Relaxed crystal structures

Cu3TaTe2Se2 (Cmm2), relaxed in r2SCAN+rVV10:
{"group": "Cmm2", "cell": {"a": 8.084, "b": 8.257, "c": 5.739}, "sites": [["Cu", "2a", 0, 0, 0], ["Cu", "4c", 0.25, 0.25, 0.4885], ["Ta", "2a", 0, 0, 0.4948], ["Te", "4d", 0.2684, 0, 0.7597], ["Se", "4e", 0, 0.2414, 0.2489]]}

CsLu3Cu2Te6 (C2/m), relaxed in r2SCAN+rVV10:
{"group": "C2/m", "cell": {"a": 18.352, "b": 4.238, "c": 10.509, "beta": 114.31}, "sites": [["Cs", "2a", 0, 0, 0], ["Lu", "2c", 0, 0, 0.5], ["Lu", "4i", 0.2867, 0, 0.3636], ["Cu", "4i", 0.2711, 0, 0.0798], ["Te", "4i", 0.1384, 0, 0.4176], ["Te", "4i", 0.2996, 0, 0.8587], ["Te", "4i", 0.4237, 0, 0.2803]]}

CsLu3Cu2Te6 (P-3m1), relaxed in r2SCAN+rVV10:
{"group": "P-3m1", "cell": {"a": 4.316, "c": 22.661}, "sites": [["Cs", "1b", 0, 0, 0.5], ["Lu", "1a", 0, 0, 0], ["Lu", "2c", 0, 0, 0.2987], ["Cu", "2d", "1/3", "2/3", 0.8868], ["Te", "2d", "1/3", "2/3", 0.0784], ["Te", "2d", "1/3", "2/3", 0.7752], ["Te", "2d", "1/3", "2/3", 0.3749]]}

LuCuTe2 (P3m1), relaxed in r2SCAN+rVV10:
{"group": "P3m1", "cell": {"a": 4.281, "c": 6.811}, "sites": [["Lu", "1a", 0, 0, 0], ["Cu", "1c", "2/3", "1/3", 0.3779], ["Te", "1b", "1/3", "2/3", 0.2718], ["Te", "1c", "2/3", "1/3", 0.7579]]}

LuCuTe2 (P3m1), relaxed in r2SCANh:
{"group": "P3m1", "cell": {"a": 4.295, "c": 6.878}, "sites": [["Lu", "1a", 0, 0, 0], ["Cu", "1c", "2/3", "1/3", 0.3835], ["Te", "1b", "1/3", "2/3", 0.2698], ["Te", "1c", "2/3", "1/3", 0.7613]]}
